Relaxed surfaces of HfZr2C2 (C2/c)

Miller indices refer to the conventional cell with roughly a = 5.7 Å, b = 10.0 Å, c = 5.7 Å, beta = 108.7°. A slab's termination, or an adsorbate's site, needn't be the most stable one. Unless it was free, the lattice is the bulk crystal's, which may come from another functional.

A (10-1) slab (20 C, 10 Hf and 20 Zr atoms), relaxed in r2SCAN:
50
Lattice="6.6695 0 0 0 9.9794 0 0 0 24.3371" pbc="T T F"
C 0.822 0.808 7.547
C 4.18 0.81 7.517
C 0.845 4.18 7.517
C 4.156 4.181 7.547
Zr 2.501 2.489 7.637
Zr 5.835 2.501 7.637
Hf 2.499 5.647 7.624
Zr 5.837 5.668 7.594
Zr 2.502 9.301 7.594
Hf 5.834 9.322 7.624
C 2.51 5.789 9.81
C 5.825 5.795 9.832
Zr 0.833 7.474 9.821
Zr 4.168 7.495 9.821
C 2.491 9.175 9.832
C 5.845 9.18 9.81
Hf 0.837 0.709 9.877
Zr 4.163 0.746 9.883
Zr 0.828 4.244 9.883
Hf 4.172 4.281 9.877
C 0.844 0.802 12.149
C 4.179 4.187 12.149
C 4.156 0.802 12.188
Zr 2.5 2.505 12.169
Zr 5.835 2.485 12.169
C 0.821 4.187 12.188
Zr 2.5 5.713 12.169
Hf 5.835 5.683 12.169
Hf 2.5 9.286 12.169
Zr 5.835 9.256 12.169
Zr 0.837 0.746 14.455
Hf 4.162 0.709 14.46
Zr 4.171 4.244 14.455
Hf 0.828 4.281 14.46
C 2.49 5.789 14.527
C 5.844 5.795 14.505
Zr 0.832 7.495 14.516
Zr 4.167 7.474 14.516
C 2.509 9.175 14.505
C 5.825 9.18 14.527
Zr 2.499 2.489 16.7
Zr 5.834 2.501 16.7
Hf 2.5 5.647 16.713
Zr 5.832 5.668 16.743
Zr 2.498 9.301 16.743
Hf 5.835 9.322 16.713
C 0.82 0.81 16.82
C 4.178 0.808 16.791
C 0.843 4.181 16.791
C 4.154 4.18 16.82

A (131) slab (20 C, 10 Hf and 20 Zr atoms), relaxed in r2SCAN:
50
Lattice="7.4375 0 0 -2.9052 8.8349 0 0 0 24.6213" pbc="T T F"
C 4.823 0.387 7.568
C 6.334 3.284 7.573
C 3.379 4.757 7.58
Zr 5.486 5.474 7.616
C 4.878 7.748 7.56
Hf 6.922 1.055 7.656
Hf 4.203 2.601 7.739
Zr 1.085 4.012 7.741
Zr 2.727 7.021 7.699
Zr -0.368 8.46 7.753
Zr 4.776 0.345 9.899
C 4.105 2.593 9.948
C 1.128 4.062 9.938
Hf 3.305 4.76 9.861
C 2.645 6.97 9.945
Zr 1.972 1.873 10.02
Zr 6.316 3.308 9.985
Hf 0.533 6.292 10.025
Zr 4.851 7.708 9.965
C -0.331 8.437 9.952
Zr 1.067 4.022 12.211
Hf -0.407 8.431 12.189
C 1.831 1.804 12.31
Zr 4.092 2.574 12.31
C -1.073 3.297 12.334
C 0.378 6.262 12.287
Zr 2.651 6.985 12.311
C -2.526 7.755 12.311
Hf -0.288 1.128 12.432
Zr -1.763 5.537 12.41
Hf 6.21 3.267 14.596
Zr 0.426 6.251 14.636
Zr 4.771 7.686 14.602
Zr 4.872 0.38 14.722
C -0.364 1.122 14.669
Zr 1.892 1.851 14.657
C 4.097 2.589 14.677
C 5.614 5.497 14.684
C 2.637 6.967 14.674
Hf 3.437 4.799 14.761
Zr -0.327 1.099 16.868
Zr 4.016 2.538 16.922
Zr -1.78 5.547 16.88
Hf 2.539 6.958 16.882
Zr 1.256 4.085 17.005
C 3.364 4.802 17.042
C 0.408 6.275 17.048
Hf -0.179 8.504 16.966
C 4.824 0.337 17.053
C 1.864 1.811 17.062

A (11-1) slab (12 C, 6 Hf and 12 Zr atoms), relaxed in r2SCAN:
30
Lattice="5.752 0 0 -1.9343 6.3829 0 0 0 26.1472" pbc="T T F"
Zr 3.477 0.184 7.591
Hf 2.516 3.378 7.629
C 3.335 5.358 8.144
C 4.285 2.182 8.172
Zr 0.506 1.029 8.802
Zr -0.448 4.22 8.807
C 1.508 3.063 9.534
C 0.526 6.269 9.548
Hf 3.296 1.869 10.24
Zr 2.357 5.076 10.256
Zr 0.633 2.809 11.719
Hf -0.304 6.007 11.728
C 2.447 1.604 12.348
C 1.461 4.811 12.383
Zr 4.392 0.463 13.078
Zr 3.409 3.648 13.069
C -0.398 2.506 13.799
C -1.346 5.682 13.764
Zr 1.416 1.302 14.428
Hf 0.419 4.487 14.42
Hf 4.505 2.242 15.907
Zr 3.509 5.417 15.891
C 0.541 1.047 16.613
C -0.411 4.224 16.6
Zr 1.544 3.082 17.345
Zr 0.563 6.274 17.34
C 3.517 1.929 17.975
C 2.532 5.136 18.003
Hf 5.285 0.733 18.519
Zr 4.324 3.926 18.557
